Relaxed surfaces of GaSb (P63mc)

Miller indices refer to the conventional cell with roughly a = 4.3 Å, c = 7.1 Å. A slab's termination, or an adsorbate's site, needn't be the most stable one. Unless it was free, the lattice is the bulk crystal's, which may come from another functional.

A (10-10) slab (8 Ga and 8 Sb atoms), relaxed in r2SCAN+rVV10:
16
Lattice="4.301 0 0 0 7.0942 0 0 0 26.6961" pbc="T T F"
Sb 2.151 2.761 6.854
Ga 2.151 0.343 7.705
Ga 0 3.376 8.292
Sb 0 6.096 8.385
Sb 0 2.615 10.835
Ga 0 7.057 10.894
Ga 2.151 3.495 12.081
Sb 2.151 6.149 12.126
Sb 2.151 2.602 14.57
Ga 2.151 7.042 14.615
Ga 0 3.51 15.802
Sb 0 6.163 15.861
Sb 0 2.549 18.311
Ga 0 6.923 18.404
Ga 2.151 3.89 18.991
Sb 2.151 6.308 19.842

A (11-20) slab (14 Ga and 14 Sb atoms), relaxed in r2SCAN+rVV10:
28
Lattice="7.0942 0 0 0 7.4496 0 0 0 27.1831" pbc="T T F"
Sb 6.218 2.347 6.906
Sb 2.671 5.102 6.906
Ga 3.779 2.869 7.652
Ga 0.232 4.581 7.652
Ga 7.032 1.308 9.212
Ga 3.484 6.142 9.212
Sb 2.598 1.204 9.296
Sb 6.145 6.245 9.296
Ga 3.501 2.479 11.447
Sb 6.157 2.482 11.426
Sb 2.61 4.968 11.426
Ga 7.048 4.971 11.447
Sb 2.606 1.232 13.592
Ga 7.05 1.253 13.592
Ga 3.502 6.197 13.592
Sb 6.154 6.218 13.592
Ga 3.501 2.479 15.736
Ga 7.048 4.971 15.736
Sb 6.157 2.482 15.757
Sb 2.61 4.968 15.757
Sb 2.598 1.204 17.887
Sb 6.145 6.245 17.887
Ga 7.032 1.308 17.971
Ga 3.484 6.142 17.971
Ga 3.779 2.869 19.532
Ga 0.232 4.581 19.532
Sb 6.218 2.347 20.277
Sb 2.671 5.102 20.277

A (21-30) slab (16 Ga and 16 Sb atoms), relaxed in r2SCAN+rVV10:
32
Lattice="7.0942 0 0 0 11.3795 0 0 0 24.6042" pbc="T T F"
Sb 2.671 9.046 6.901
Sb 6.202 6.325 7.43
Ga 0.246 8.644 7.739
Ga 3.763 6.994 8.059
Sb 2.726 1.709 8.236
Ga 3.376 10.612 8.946
Sb 6.078 10.563 9.013
Ga 0.303 1.443 9.057
Ga 7.021 5.74 9.889
Sb 2.588 5.632 9.965
Ga 3.455 3.131 10.337
Sb 6.124 3.282 10.414
Sb 2.583 9.749 11.333
Ga 7.017 9.749 11.396
Ga 3.478 7.302 11.83
Sb 6.138 7.298 11.851
Sb 2.591 2.456 12.753
Ga 7.025 2.452 12.774
Ga 3.47 0.005 13.209
Sb 6.13 0.005 13.271
Sb 2.577 6.472 14.19
Ga 7.003 6.623 14.268
Sb 6.136 4.122 14.639
Ga 3.474 4.014 14.715
Ga 3.85 8.311 15.547
Sb 2.531 10.571 15.591
Ga 6.923 10.521 15.658
Sb 6.273 8.045 16.368
Ga 0.216 2.76 16.545
Ga 3.793 1.11 16.865
Sb 2.655 3.429 17.174
Sb 6.218 0.708 17.703

A (10-12) slab (24 Ga and 24 Sb atoms), relaxed in r2SCAN+rVV10 with the first 22 atoms held:
48
Lattice="8.6021 0 0 0 10.2871 0 0 0 29.0436" pbc="T T F"
Sb 0 8.52 11.629
Sb 4.301 8.52 11.629
Ga 2.151 3.994 12.277
Ga 6.452 3.994 12.277
Sb 0 2.477 12.485
Sb 4.301 2.477 12.485
Ga 2.151 8.238 13.134
Ga 6.452 8.238 13.134
Sb 2.151 5.822 14.197
Sb 6.452 5.822 14.197
Ga 0 1.296 14.846
Ga 4.301 1.296 14.846
Sb 2.151 10.067 15.054
Sb 6.452 10.067 15.054
Ga 0 5.541 15.702
Ga 4.301 5.541 15.702
Sb 0 3.125 16.766
Sb 4.301 3.125 16.766
Ga 2.151 8.886 17.415
Ga 6.452 8.886 17.415
Sb 0 7.369 17.622
Sb 4.301 7.369 17.622
Sb 8.569 7.541 7.083
Sb 4.29 7.622 7.061
Ga 2.093 8.929 7.646
Ga 6.457 8.955 7.669
Ga 7.278 3.304 8.306
Ga 1.127 3.24 8.574
Sb 2.183 0.884 9.014
Sb 6.432 0.907 9.03
Ga 4.335 6.755 9.586
Ga 0.009 6.761 9.665
Sb 2.164 5.221 9.911
Sb 6.472 5.208 9.914
Ga 0.007 0.645 10.582
Ga 4.304 0.668 10.592
Ga 2.149 3.099 18.275
Ga 6.452 3.094 18.413
Sb 2.157 0.59 19.169
Sb 6.459 0.452 19.374
Ga 0.096 6.147 20.023
Ga 4.226 6.146 20.023
Sb 2.159 4.521 20.425
Ga 0.121 9.812 20.43
Ga 4.195 9.815 20.429
Sb 6.459 4.727 20.503
Sb 0.703 7.89 22.038
Sb 3.614 7.892 22.036

A (10-12) slab (24 Ga and 24 Sb atoms), relaxed in r2SCAN+rVV10 with the first 22 atoms held:
48
Lattice="8.6021 0 0 0 10.2871 0 0 0 29.0436" pbc="T T F"
Sb 0 8.52 11.629
Sb 4.301 8.52 11.629
Ga 2.151 3.994 12.277
Ga 6.452 3.994 12.277
Sb 0 2.477 12.485
Sb 4.301 2.477 12.485
Ga 2.151 8.238 13.134
Ga 6.452 8.238 13.134
Sb 2.151 5.822 14.197
Sb 6.452 5.822 14.197
Ga 0 1.296 14.846
Ga 4.301 1.296 14.846
Sb 2.151 10.067 15.054
Sb 6.452 10.067 15.054
Ga 0 5.541 15.702
Ga 4.301 5.541 15.702
Sb 0 3.125 16.766
Sb 4.301 3.125 16.766
Ga 2.151 8.886 17.415
Ga 6.452 8.886 17.415
Sb 0 7.369 17.622
Sb 4.301 7.369 17.622
Sb 8.571 7.54 7.094
Sb 4.297 7.616 7.076
Ga 2.098 8.921 7.668
Ga 6.461 8.959 7.686
Ga 7.233 3.32 8.189
Ga 1.074 3.236 8.583
Sb 2.185 0.89 9.01
Sb 6.44 0.92 9.035
Ga 4.339 6.743 9.595
Ga 0 6.746 9.673
Sb 2.162 5.213 9.914
Sb 6.468 5.18 9.905
Ga 0.01 0.645 10.576
Ga 4.306 0.668 10.584
Ga 2.15 3.106 18.269
Ga 6.452 3.094 18.401
Sb 2.15 0.596 19.169
Sb 6.452 0.459 19.374
Ga 0.104 6.163 20.034
Ga 4.199 6.161 20.033
Sb 2.151 4.528 20.421
Ga 0.114 9.829 20.433
Ga 4.188 9.832 20.431
Sb 6.453 4.77 20.458
Sb 0.696 7.907 22.044
Sb 3.609 7.908 22.041
